Relaxed surfaces of V2O3 (R-3c)

Miller indices refer to the conventional cell with roughly a = 5.0 Å, c = 13.9 Å. A slab's termination, or an adsorbate's site, needn't be the most stable one. Unless it was free, the lattice is the bulk crystal's, which may come from another functional.

A (01-12) slab (24 O and 16 V atoms), relaxed in r2SCAN:
40
Lattice="4.9934 0 0 0 5.509 0 0 0 27.5952" pbc="T T F"
O 1.653 1.762 7.333
O 0.841 4.516 7.334
V 2.381 0.016 7.808
V 0.117 2.771 7.807
O 4.066 1.134 8.316
O 3.423 3.887 8.316
V 2.515 2.322 9.015
V 4.973 5.077 9.015
O 1.722 0.475 9.557
O 0.773 3.23 9.557
O 3.24 2.312 10.853
O 4.249 5.066 10.854
V 2.489 0.458 11.345
V 0.005 3.212 11.345
O 0.895 1.628 12.003
O 1.6 4.382 12.003
V 0.009 0.028 12.664
V 2.488 2.783 12.664
O 3.284 0.955 13.113
O 4.205 3.71 13.114
O 0.788 0.055 14.481
O 1.71 2.809 14.482
V 2.506 0.982 14.932
V 4.985 3.737 14.931
O 4.098 2.137 15.592
O 3.394 4.892 15.593
V 2.504 3.307 16.25
V 4.989 0.553 16.25
O 1.754 1.453 16.742
O 0.744 4.208 16.742
O 4.22 0.535 18.039
O 3.271 3.29 18.039
V 2.478 1.443 18.58
V 0.02 4.197 18.58
O 0.927 2.631 19.279
O 1.57 5.387 19.279
V 4.877 0.994 19.788
V 2.612 3.748 19.788
O 3.34 2.003 20.262
O 4.152 4.758 20.261

A (11-20) slab (36 O and 24 V atoms), relaxed in r2SCAN:
60
Lattice="5.509 0 0 0.9412 7.2016 0 0 0 28.829" pbc="T T F"
O 3.46 5.401 7.343
O 0.853 0.645 7.434
O 5.126 2.956 7.434
V 4.87 4.632 8.154
V 2.051 6.171 8.154
V 4.635 1.139 8.277
V 1.345 2.462 8.277
O 1.39 4.322 8.807
O 5.531 6.48 8.807
O 2.99 1.8 9.05
O 0.235 1.8 9.775
O 4.159 4.293 9.884
O 2.761 6.509 9.884
V 1.868 1.126 10.687
V 4.112 2.474 10.687
V 2.284 4.714 10.655
V 4.636 6.088 10.655
O 3.706 0.667 11.453
O 2.274 2.934 11.453
O 0.706 5.401 11.545
O 3.46 5.401 12.243
O 0.928 0.684 12.401
O 5.052 2.917 12.401
V 5.053 4.728 13.141
V 1.868 6.074 13.141
V 4.596 1.115 13.193
V 1.384 2.485 13.193
O 1.39 4.288 13.943
O 5.531 6.515 13.943
O 2.99 1.8 14.052
O 0.235 1.8 14.777
O 4.145 4.287 14.886
O 2.776 6.515 14.886
V 1.841 1.115 15.636
V 4.138 2.485 15.636
V 2.298 4.728 15.688
V 4.622 6.074 15.688
O 3.682 0.684 16.428
O 2.298 2.917 16.428
O 0.706 5.401 16.586
O 3.46 5.401 17.284
O 0.951 0.667 17.376
O 5.028 2.934 17.376
V 4.622 1.126 18.142
V 1.357 2.474 18.142
V 5.039 4.714 18.174
V 1.882 6.088 18.174
O 1.405 4.293 18.945
O 5.516 6.509 18.945
O 2.99 1.8 19.054
O 0.235 1.8 19.779
O 4.144 4.322 20.022
O 2.776 6.48 20.022
V 1.88 1.139 20.552
V 4.1 2.462 20.552
V 2.116 4.632 20.675
V 4.805 6.17 20.675
O 3.608 0.645 21.395
O 2.372 2.955 21.395
O 0.706 5.401 21.486

A (0001) slab (36 O and 24 V atoms), relaxed in r2SCAN:
60
Lattice="4.9934 0 0 0 8.528 0 0 0 28.1589" pbc="T T F"
V 4.958 3.289 7.806
V 2.462 7.553 7.806
O 3.331 0.47 8.241
O 0.805 1.829 8.235
O 3.261 3.376 8.225
O 0.835 4.734 8.241
O 3.302 6.093 8.235
O 0.764 7.64 8.225
V 2.502 1.884 9.314
V 0.006 6.148 9.314
V 4.966 0.478 9.522
V 2.469 4.742 9.522
O 1.698 0.574 10.592
O 4.107 1.9 10.567
O 1.725 3.248 10.566
O 4.195 4.838 10.592
O 1.61 6.164 10.567
O 4.222 7.512 10.566
V 4.971 3.335 11.586
V 2.474 7.599 11.586
V 2.505 1.93 11.928
V 0.008 6.194 11.928
O 3.27 0.409 12.899
O 0.781 2.049 12.928
O 3.395 3.354 12.922
O 0.774 4.673 12.899
O 3.277 6.313 12.928
O 0.898 7.618 12.922
V 0.016 0.523 13.895
V 2.513 4.787 13.895
V 4.977 3.401 14.264
V 2.481 7.665 14.264
O 1.599 0.569 15.237
O 4.213 1.874 15.231
O 4.095 4.833 15.237
O 1.716 6.138 15.231
O 1.723 3.514 15.26
O 4.22 7.778 15.26
V 2.489 1.993 16.231
V 4.985 6.257 16.231
V 0.022 0.588 16.573
V 2.519 4.852 16.573
O 3.268 0.675 17.593
O 0.886 2.023 17.592
O 3.295 3.349 17.567
O 0.772 4.939 17.593
O 3.383 6.287 17.592
O 0.798 7.613 17.567
V 0.028 3.445 18.637
V 2.524 7.709 18.637
V 2.491 2.039 18.844
V 4.988 6.303 18.844
O 1.733 0.547 19.934
O 4.188 2.094 19.924
O 1.662 3.453 19.918
O 4.229 4.811 19.934
O 1.691 6.358 19.924
O 4.159 7.717 19.918
V 0.035 0.634 20.353
V 2.532 4.898 20.353

A (10-14) slab (24 O and 16 V atoms, net moment 0.9 μB), relaxed in r2SCAN:
40
Lattice="4.9934 0 0 0 7.2628 0 0 0 25.485" pbc="T T F"
O 4.097 4.014 7.4
O 3.08 1.284 8.096
O 1.7 5.029 8.164
V 2.597 3.156 8.312
V 2.471 6.749 8.555
V 4.988 4.461 8.771
V 4.809 0.937 9.072
O 0.791 2.669 9.092
O 4.251 6.277 9.106
O 1.529 0.06 10.035
O 3.444 3.692 9.963
O 0.76 4.689 10.819
O 4.204 1.062 10.906
V 0.01 2.882 11.042
V 0.004 6.457 11.099
V 2.522 4.135 11.655
V 2.463 0.501 11.753
O 1.722 2.297 11.888
O 3.258 5.924 11.908
O 4.105 3.319 12.712
O 0.889 6.923 12.773
O 3.272 0.682 13.597
O 1.735 4.318 13.577
V 2.531 2.478 13.732
V 2.471 6.107 13.83
V 4.983 0.097 14.443
V 4.99 3.785 14.386
O 0.789 1.917 14.579
O 4.234 5.553 14.666
O 3.465 2.919 15.45
O 1.549 6.55 15.522
O 4.202 0.31 16.393
V 0.184 2.042 16.413
O 0.742 3.965 16.379
V 0.006 5.782 16.714
V 2.523 3.493 16.93
V 2.397 7.086 17.173
O 3.293 5.213 17.321
O 1.913 1.695 17.389
O 0.897 6.228 18.085

A (1 0 -1 10) slab (60 O and 40 V atoms), relaxed in r2SCAN:
100
Lattice="4.9934 0 0 0 14.8527 0 0 0 28.009" pbc="T T F"
O 0.898 11.16 7.445
O 4.327 4.757 7.75
V 0.016 6.485 7.816
O 3.307 12.327 7.781
V 2.477 13.958 7.856
O 1.794 6.422 8.137
O 0.724 13.832 8.233
O 4.148 7.81 8.613
V 0.046 12.039 8.58
O 3.35 0.416 8.655
V 2.459 10.749 8.662
V 2.655 4.836 8.834
V 0.017 3.273 8.898
O 0.805 1.636 9.051
O 1.712 9.098 9.119
O 3.254 3.12 9.594
O 4.18 10.572 9.602
V 2.511 7.477 9.788
V 4.978 0.021 9.858
O 0.969 4.431 10.017
O 1.559 11.842 9.96
V 2.487 1.384 10.109
V 0.014 8.841 10.057
O 3.29 5.697 10.435
O 4.23 13.097 10.358
O 0.786 7.203 10.893
O 1.706 14.619 10.929
O 4.107 1.001 11.324
V 2.497 4.014 11.323
O 3.387 8.44 11.28
V 4.987 11.489 11.288
V 0.035 5.495 11.444
V 2.485 12.868 11.369
O 0.753 9.722 11.728
O 1.727 2.262 11.765
O 4.243 3.795 12.253
O 3.255 11.237 12.268
V 2.521 0.62 12.642
V 4.96 8.063 12.581
V 4.975 2.038 12.747
O 1.598 5.062 12.689
V 2.503 9.476 12.679
O 0.89 12.49 12.662
O 4.221 6.321 13.094
O 3.277 13.722 13.054
O 0.787 0.42 13.63
O 1.717 7.856 13.585
V 0.015 4.642 13.939
O 3.403 1.663 14.035
O 4.088 9.111 13.974
V 2.475 12.099 13.954
V 2.482 6.132 14.07
V 0.022 13.528 14.055
O 0.78 2.918 14.423
O 1.709 10.355 14.379
O 3.269 4.453 14.914
O 4.213 11.904 14.954
V 4.987 1.298 15.329
O 0.899 5.712 15.319
V 2.515 8.736 15.261
O 1.607 13.137 15.346
V 2.53 2.711 15.427
V 4.969 10.154 15.367
O 4.236 14.39 15.741
O 3.247 6.979 15.755
O 0.77 8.512 16.243
O 1.744 1.052 16.281
V 2.462 5.279 16.564
V 0.011 12.759 16.639
O 4.103 2.334 16.729
V 4.993 6.761 16.686
O 3.383 9.773 16.685
V 2.503 14.138 16.72
O 1.711 3.571 17.115
O 0.791 11.008 17.08
O 4.201 5.078 17.574
O 3.26 12.53 17.651
V 0.009 9.391 17.899
V 2.483 1.933 17.952
O 1.528 6.344 17.991
O 0.938 13.785 18.049
V 4.979 3.297 18.22
V 2.513 10.753 18.151
O 3.311 0.202 18.406
O 4.236 7.654 18.414
O 0.785 1.676 18.89
O 1.691 9.138 18.957
V 2.48 7.501 19.111
V 4.836 5.938 19.175
V 0.038 0.026 19.347
O 3.342 2.964 19.396
O 4.141 10.358 19.353
V 2.45 13.588 19.429
O 1.773 11.795 19.776
O 0.703 4.352 19.871
V 2.48 4.289 20.192
V 0.019 11.669 20.153
O 4.183 13.3 20.228
O 3.163 6.017 20.259
O 1.598 14.467 20.564

A (11-26) slab (48 O and 32 V atoms), relaxed in r2SCAN:
80
Lattice="7.4352 0 0 -3.3844 7.8277 0 0 0 29.2012" pbc="T T F"
O -0.701 4.016 7.347
O 2.088 3.555 8.353
O 0.602 6.157 8.449
V -1.136 5.284 8.472
V 2.3 5.448 8.639
V 0.092 2.991 8.728
O 5.564 2.16 8.896
O 4.343 4.872 8.858
V 3.886 3.021 9.004
O 3.142 7.15 9.073
O -1.499 6.771 9.903
O 0.636 1.554 9.972
O -0.418 4.32 10.018
V 6.132 0.819 10.11
V 2.336 0.716 10.335
V 0.416 6.115 10.465
V 4.12 6.116 10.483
O 4.279 0.17 10.614
O 2.213 5.306 10.597
O 3.261 2.535 10.694
O 5.966 2.097 11.71
O 3.614 7.535 11.69
O 4.709 4.791 11.777
V -0.947 3.984 11.95
V 2.782 4.015 11.951
V 0.415 1.471 12.122
V 4.149 1.45 12.22
O 2.216 0.683 12.293
O 0.947 3.344 12.345
O -0.083 5.779 12.361
O 3.626 2.894 13.421
O 2.604 5.325 13.446
O 4.73 0.156 13.518
V -0.56 7.193 13.647
V 3.139 7.203 13.628
V 0.75 4.67 13.882
V 4.512 4.671 13.857
O -0.05 1.158 14.049
O -1.159 3.87 13.99
O -2.408 6.541 14.06
O 2.618 0.704 15.141
O 1.369 3.375 15.212
O 0.26 6.087 15.153
V -0.54 2.575 15.319
V 3.133 2.574 15.344
V 4.507 0.042 15.574
V 0.771 0.052 15.554
O 2.916 7.089 15.683
O 5.041 1.92 15.755
O 4.02 4.351 15.781
O 0.293 1.466 16.84
O -0.736 3.901 16.856
O -2.005 6.562 16.909
V 3.497 5.795 16.982
V -0.205 5.774 17.079
V 4.864 3.23 17.25
V 1.158 3.261 17.252
O 2.937 2.454 17.424
O 1.68 5.148 17.491
O 0.648 7.537 17.511
O 4.385 4.71 18.508
O 5.432 1.939 18.604
O 3.366 7.075 18.587
V -0.205 1.13 18.736
V 3.526 1.129 18.718
V -2.126 6.529 18.866
V 1.514 6.426 19.092
O 0.629 2.925 19.183
O -0.425 5.691 19.23
O 1.71 0.474 19.299
O 4.504 0.095 20.129
V 3.76 4.224 20.198
O 3.303 2.373 20.343
O 2.082 5.086 20.305
V 0.119 4.254 20.473
V 5.346 1.796 20.563
V 1.347 1.961 20.729
O -0.391 1.088 20.752
O 5.558 3.69 20.849
O 0.912 3.229 21.854

A (13-44) slab (60 O and 40 V atoms), relaxed in r2SCAN:
100
Lattice="7.2628 0 0 -1.4278 12.0121 0 0 0 26.8718" pbc="T T F"
O 6.147 5.062 7.328
O 4.023 3.59 7.945
V 4.31 5.637 7.995
O 4.657 7.506 8.074
V 0.437 5.516 8.162
O 2.37 5.628 8.462
O 2.108 8.654 8.554
O 1.82 1.785 8.75
V 2.399 3.515 8.764
V 5.795 3.703 8.799
O 0.075 7.102 9.049
V 3.844 8.93 9.062
V 0.35 9.178 9.163
O 0.659 10.997 9.204
O 0.424 4.088 9.379
O 6.837 0.129 9.665
O 5.737 9.232 9.733
O 5.058 5.245 9.783
V 1.382 0.595 9.945
V 1.906 7.13 9.93
V 5.515 7.19 9.899
O 3.382 10.563 10.157
V 5.081 0.549 10.273
O 5.418 2.456 10.257
O 3.68 7.659 10.539
O 2.816 3.576 10.662
O 3.215 0.692 10.9
O 1.091 8.74 10.935
V 1.559 10.673 11.01
V 5.253 10.676 11.071
O 0.81 1.995 11.331
V 0.979 4.043 11.32
V 4.616 4.047 11.316
O 1.435 5.956 11.391
O -0.247 11.195 11.628
O 6.106 7.079 11.804
O 5.804 0.254 12.072
V 6.287 2.163 12.144
O 6.462 4.204 12.093
V 2.643 2.152 12.166
V 0.629 7.57 12.444
O 4.064 5.559 12.513
V 4.26 7.603 12.471
O 4.742 9.494 12.528
O 4.423 2.669 12.795
O 2.127 10.597 12.926
O 1.802 3.758 13.188
O 2.472 7.706 13.232
V 2.271 5.648 13.287
V 5.916 5.702 13.299
O 0.088 9.087 13.639
V 0.289 11.145 13.584
V 3.907 11.091 13.572
O 2.186 1.023 13.683
O 0.434 6.196 13.945
O 6.828 2.112 14.076
O 5.081 7.299 14.343
V 1.932 9.223 14.427
V 5.563 9.19 14.4
O 5.759 11.234 14.358
V 1.345 2.629 14.705
V 4.964 2.618 14.727
O 4.789 0.577 14.778
O 5.447 4.527 14.799
O 3.717 9.714 15.067
O 2.807 5.598 15.243
O 3.178 2.786 15.541
O 1.125 10.838 15.48
V 3.009 0.739 15.551
V 6.635 0.734 15.556
V 4.57 6.118 15.8
V 1.002 6.12 15.861
O 1.47 8.053 15.936
O 0.773 4.09 15.971
O 1.173 1.205 16.209
O 6.144 9.134 16.332
O 5.833 2.325 16.614
V 6.17 4.232 16.599
O 6.441 6.23 16.714
V 2.607 4.185 16.926
V 0.655 9.664 16.941
V 4.308 9.603 16.972
O 4.086 7.562 17.138
O 4.766 11.548 17.088
O 4.415 4.653 17.207
O 3.564 0.693 17.492
O 1.901 5.797 17.667
V 2.211 7.615 17.708
V 5.979 7.863 17.809
O 2.486 9.691 17.822
V 5.456 1.078 18.072
V 1.589 1.266 18.107
O 2.168 2.997 18.122
O 0.453 8.139 18.317
O 0.191 11.166 18.409
V 2.124 11.278 18.709
O 5.166 9.287 18.797
O -0.035 1.192 18.926
V 5.513 11.156 18.876
O 3.676 11.731 19.544

A (1 0 -1 10) slab (60 O and 40 V atoms, net moment 2.9 μB), relaxed in r2SCAN:
100
Lattice="4.9934 0 0 0 14.8527 0 0 0 29.3446" pbc="T T F"
O 0.663 9.387 7.79
V 4.975 11.122 7.811
O 3.198 11.059 8.096
O 0.84 12.452 8.592
O 1.615 5.113 8.799
V 0.001 7.933 8.947
V 2.336 9.517 8.874
O 3.285 13.811 9.015
V 2.456 0.485 9.1
O 4.179 6.25 9.084
O 0.768 0.422 9.505
O 1.779 7.781 9.626
V 2.477 12.105 9.771
O 3.311 1.734 9.94
V 2.474 5.957 9.939
V 0.039 4.742 10.058
O 4.047 9.107 10.054
V 0.001 13.503 10.052
O 0.748 3.036 10.427
O 1.721 10.367 10.471
O 4.186 11.883 10.888
O 3.289 4.498 10.965
V 4.96 1.403 11.148
O 1.601 13.148 11.248
O 0.945 5.773 11.338
V 2.442 2.765 11.387
V 2.525 8.716 11.392
V 4.963 10.199 11.481
O 4.217 14.45 11.665
O 3.275 6.975 11.774
O 1.692 1.105 12.204
O 0.775 8.538 12.312
O 4.082 2.359 12.599
V 0.012 12.78 12.551
V 2.499 5.39 12.679
O 3.402 9.779 12.749
V 2.476 14.204 12.666
V 0.025 6.793 12.777
O 1.717 3.627 13.059
O 0.776 11.053 13.113
O 4.232 5.16 13.637
O 3.279 12.563 13.563
V 2.51 1.952 13.894
O 0.902 13.816 13.948
V 4.965 3.388 14.008
V 4.985 9.404 14.013
O 1.618 6.416 14.053
V 2.511 10.847 14.121
O 3.267 0.213 14.352
O 4.227 7.655 14.448
O 0.766 1.761 14.897
O 1.727 9.202 14.993
V 2.482 13.422 15.223
V 0.008 0.012 15.332
O 3.375 3 15.292
V 0.029 6.028 15.337
O 4.092 10.452 15.396
V 2.483 7.464 15.451
O 0.762 4.256 15.708
O 1.714 11.706 15.782
O 4.218 13.215 16.232
O 3.276 5.789 16.286
V 4.968 2.622 16.568
O 1.592 14.49 16.596
V 2.495 4.026 16.666
O 0.911 7.057 16.745
V 2.517 10.065 16.679
V 4.981 11.489 16.794
O 4.219 0.877 17.032
O 3.301 8.311 17.141
O 1.718 2.441 17.57
O 0.776 9.818 17.68
V 0.03 14.069 17.863
V 2.468 0.7 17.952
O 4.048 3.642 18.007
V 2.552 6.651 17.958
O 3.393 11.12 18.096
V 0.033 8.013 18.196
O 1.704 4.917 18.38
O 0.807 12.385 18.457
O 4.245 6.379 18.918
O 3.273 13.901 18.873
O 0.947 0.309 19.291
V 4.954 4.674 19.287
V 4.992 10.766 19.293
V 2.519 3.459 19.406
O 1.683 7.681 19.405
V 2.517 12.163 19.574
O 3.214 1.635 19.719
O 4.225 8.993 19.84
V 2.537 8.931 20.245
O 0.814 3.166 20.261
O 1.709 10.457 20.33
V 4.993 1.483 20.398
O 3.379 4.303 20.546
V 2.657 14.751 20.471
O 4.154 11.817 20.752
O 1.796 13.21 21.248
V 0.018 13.146 21.534
O 4.331 0.028 21.555

A (11-23) slab (60 O and 40 V atoms), relaxed in r2SCAN:
100
Lattice="8.528 0 0 -2.6266 10.5595 0 0 0 25.3585" pbc="T T F"
V 5.773 2.752 7.706
V 4.46 8.032 7.707
O 5.709 4.509 8.04
O 4.396 9.789 8.04
O 0.06 4.639 8.175
O 2.708 4.642 8.239
O -1.253 9.918 8.175
O 1.394 9.922 8.239
O 7.157 1.872 8.326
O 5.843 7.151 8.326
V 2.74 0.758 8.392
O 1.316 1.979 8.392
V 1.427 6.038 8.392
O 0.002 7.259 8.392
V -0.014 0.537 8.469
O 4.185 2.133 8.465
V -1.327 5.817 8.469
O 2.871 7.413 8.465
V 4.158 4.055 9.261
V 2.845 9.335 9.261
V 1.336 3.66 9.39
V 0.022 8.939 9.39
O 2.712 0.336 10.259
O 5.652 0.451 10.337
O 1.399 5.615 10.259
O 4.339 5.731 10.337
O 8.285 0.413 10.359
V 7.002 1.979 10.423
O 6.971 5.693 10.359
V 5.689 7.259 10.423
V 4.137 1.676 10.552
O 2.838 3.218 10.578
O 5.472 3.211 10.613
V 2.824 6.955 10.552
O 1.525 8.497 10.578
O 4.159 8.49 10.613
O -0.089 3.254 10.7
O -1.402 8.533 10.7
V -0.051 5.157 11.524
V -1.364 10.436 11.524
V 5.596 4.888 11.69
V 4.282 10.167 11.69
O 6.971 1.547 12.435
O 5.657 6.827 12.435
O 1.387 1.6 12.524
O 4.038 1.585 12.535
O 0.074 6.88 12.524
O 2.725 6.865 12.535
V 2.736 3.143 12.612
V 1.423 8.422 12.612
V -0.109 2.827 12.746
V -1.423 8.107 12.746
O 1.239 4.369 12.835
O 7.116 4.384 12.823
O -0.074 9.649 12.835
O 5.803 9.664 12.823
O 4.184 4.423 12.923
O 2.871 9.702 12.923
V 5.559 1.082 13.668
V 4.246 6.362 13.669
V 2.678 0.813 13.834
V 1.364 6.093 13.834
O 2.716 2.716 14.659
O 5.683 2.759 14.746
O 1.402 7.996 14.659
O 4.369 8.039 14.746
O -0.212 2.752 14.78
V 7.018 4.294 14.807
O -1.525 8.032 14.78
V 5.704 9.574 14.806
V 4.152 3.99 14.936
V 2.839 9.27 14.936
O 6.816 0.239 15.021
O 4.183 0.277 14.999
O 5.502 5.519 15.021
O 2.87 5.557 14.999
O 1.228 0.354 15.099
O -0.085 5.634 15.099
V 1.291 2.31 15.969
V -0.022 7.59 15.969
V 6.996 1.915 16.098
V 5.683 7.194 16.098
V 3.954 0.152 16.889
O 6.97 3.836 16.893
V 2.641 5.432 16.889
O 5.657 9.116 16.894
O 1.311 3.991 16.966
O 3.998 4.098 17.032
V -0.114 5.211 16.966
O -0.002 9.27 16.966
O 2.685 9.378 17.032
V -1.427 10.491 16.967
O -0.081 1.328 17.119
O -1.394 6.607 17.119
O 2.567 1.331 17.183
O 1.253 6.611 17.183
O 5.445 1.461 17.319
O 4.132 6.74 17.319
V 5.381 3.218 17.652
V 4.068 8.497 17.652

A (01-18) slab (48 O and 32 V atoms), relaxed in r2SCAN:
80
Lattice="4.9934 0 0 0 12.3856 0 0 0 27.9524" pbc="T T F"
O 4.808 3.339 7.307
O 0.185 9.532 7.307
O 4.229 0.308 8.222
O 0.764 6.501 8.222
V 4.931 4.84 8.264
V 0.062 11.033 8.264
V 4.903 2.056 8.661
V 0.09 8.248 8.661
O 3.271 5.288 8.807
O 1.723 11.481 8.807
O 0.787 3.77 9.523
O 4.207 9.963 9.523
V 2.621 0.684 9.575
V 2.372 6.876 9.575
O 3.408 2.459 9.837
O 1.586 8.652 9.837
O 0.815 1.307 10.36
V 2.553 4.2 10.377
O 4.179 7.5 10.36
V 2.44 10.393 10.377
O 1.73 5.935 11.067
O 3.264 12.127 11.067
V 0.026 2.992 11.223
V 4.968 9.185 11.223
O 4.112 4.696 11.568
O 0.881 10.889 11.568
V 0.038 0.237 11.928
V 4.956 6.43 11.928
O 1.744 3.456 12.076
O 3.249 9.649 12.076
O 4.218 1.958 12.641
O 0.775 8.151 12.641
V 2.516 5.219 12.803
V 2.478 11.412 12.803
O 1.601 0.747 13.169
O 3.392 6.94 13.169
V 2.479 2.432 13.563
V 2.514 8.625 13.563
O 0.771 5.727 13.653
O 4.222 11.92 13.653
O 3.268 4.178 14.299
O 1.726 10.371 14.299
V 0.018 1.28 14.389
V 4.976 7.473 14.389
O 0.896 2.965 14.784
O 4.098 9.158 14.784
V 0.019 4.686 15.149
V 4.974 10.879 15.149
O 3.272 1.754 15.312
O 1.721 7.947 15.312
O 0.752 0.256 15.876
O 4.241 6.449 15.876
V 2.459 3.475 16.024
V 2.535 9.668 16.024
O 1.615 5.209 16.384
O 3.378 11.402 16.384
V 2.471 0.721 16.729
V 2.523 6.914 16.729
O 4.226 3.971 16.886
O 0.767 10.163 16.886
O 1.682 2.405 17.593
V 0.056 5.705 17.576
O 3.312 8.598 17.593
V 4.937 11.898 17.576
O 4.082 1.253 18.116
O 0.911 7.446 18.116
V 4.869 3.029 18.377
O 3.283 6.135 18.429
V 0.125 9.222 18.377
O 1.71 12.328 18.429
O 0.775 4.617 19.146
O 4.219 10.81 19.146
V 2.587 1.656 19.291
V 2.406 7.849 19.291
O 3.261 3.404 19.731
V 2.435 5.065 19.689
O 1.732 9.597 19.731
V 2.559 11.258 19.689
O 2.681 0.373 20.645
O 2.313 6.566 20.645

A (12-38) slab (60 O and 40 V atoms, net moment 2 μB), relaxed in r2SCAN:
100
Lattice="7.2628 0 0 -0.7139 11.3831 0 0 0 26.3317" pbc="T T F"
O 3.494 8.289 7.191
V 5.233 8.713 7.513
O 4.87 10.711 7.499
O 6.062 6.98 7.613
V 1.679 8.703 7.62
O -0.114 9.37 7.735
O 6.579 1.783 8.036
O 2.032 0.563 8.215
V -0.596 11.296 8.152
V 3.216 11.23 8.299
O 0.267 4.71 8.512
V 5.764 5.442 8.692
O 1.523 7.146 8.677
V 2.009 5.135 8.767
O 2.839 3.436 8.876
O 3.876 5.836 9.097
O 2.515 9.66 9.119
V -0.32 7.785 9.273
V 3.363 7.773 9.35
O 5.13 8.616 9.462
O 4.351 1.092 9.631
V 6.163 1.915 9.638
V 2.415 1.783 9.702
O 5.514 3.729 9.859
O 6.176 11.347 9.963
O 0.628 2.404 10.41
O 6.485 6.228 10.352
V 0.057 4.321 10.543
V 3.719 4.279 10.508
O 1.855 5.092 10.704
O 0.261 8.919 10.824
O 2.236 0.292 11.103
V 2.036 9.693 11.074
V 5.701 9.741 11.061
O 2.883 7.793 11.201
O 3.225 2.674 11.505
O 3.888 10.326 11.585
V 0.437 0.806 11.692
V 4.094 0.849 11.699
O 5.861 1.61 11.848
O 4.266 5.411 12.046
V 2.415 6.22 12.269
V 6.042 6.21 12.267
O 5.492 8.147 12.328
O 6.856 4.294 12.408
O 6.514 10.622 12.72
O 0.629 6.809 12.813
V 0.069 8.734 12.905
V 3.713 8.718 12.883
O 1.86 9.506 13.067
O 0.995 1.913 13.265
V 2.787 2.685 13.426
V 6.406 2.701 13.448
O 2.226 4.61 13.519
O 3.605 0.797 13.612
O 3.263 7.125 13.924
O 4.627 3.272 14.003
V 0.441 5.199 14.062
V 4.077 5.209 14.065
O 5.852 6.008 14.285
O 4.257 9.809 14.484
V 2.419 10.613 14.64
V 6.025 10.57 14.633
O 6.231 1.093 14.746
O -0.37 8.745 14.827
O -0.027 3.626 15.13
O 0.619 11.127 15.229
V 0.82 1.726 15.258
V 4.417 1.678 15.271
O 2.595 2.5 15.507
O 1.001 6.327 15.627
V 2.799 7.098 15.789
V 6.399 7.14 15.824
O 2.227 9.015 15.921
O 3.634 5.191 15.98
O 3.943 0.072 16.369
O 4.605 7.69 16.472
V 0.441 9.636 16.629
V 3.956 9.504 16.693
O 5.767 10.327 16.701
O 4.988 2.803 16.87
V 6.756 3.646 16.982
V 3.175 3.634 17.059
O 0.34 1.759 17.212
O 6.243 5.583 17.234
O 0.017 7.983 17.455
V 4.355 5.977 17.639
V 0.847 6.284 17.565
O 1.333 4.273 17.654
O 2.589 6.708 17.819
V 6.902 0.189 18.032
O 0.824 10.856 18.117
V 3.451 0.123 18.179
O 3.54 9.636 18.296
O 2.969 2.049 18.597
V 1.177 2.716 18.711
O 4.056 4.439 18.718
O 5.249 0.708 18.832
V 4.885 2.706 18.819
O 6.624 3.13 19.141
